Relaxed crystal structures

Ni2MnIrO8 (Cmmm), relaxed in r2SCAN:
{"group": "Cmmm", "cell": {"a": 6.15, "b": 6.25, "c": 5.91}, "sites": [["Ni", "4k", 0, 0, 0.2453], ["Mn", "2b", 0.5, 0, 0], ["Ir", "2c", 0.5, 0, 0.5], ["O", "4g", 0.1959, 0, 0], ["O", "4h", 0.1963, 0, 0.5], ["O", "8n", 0, 0.3036, 0.2435]]}
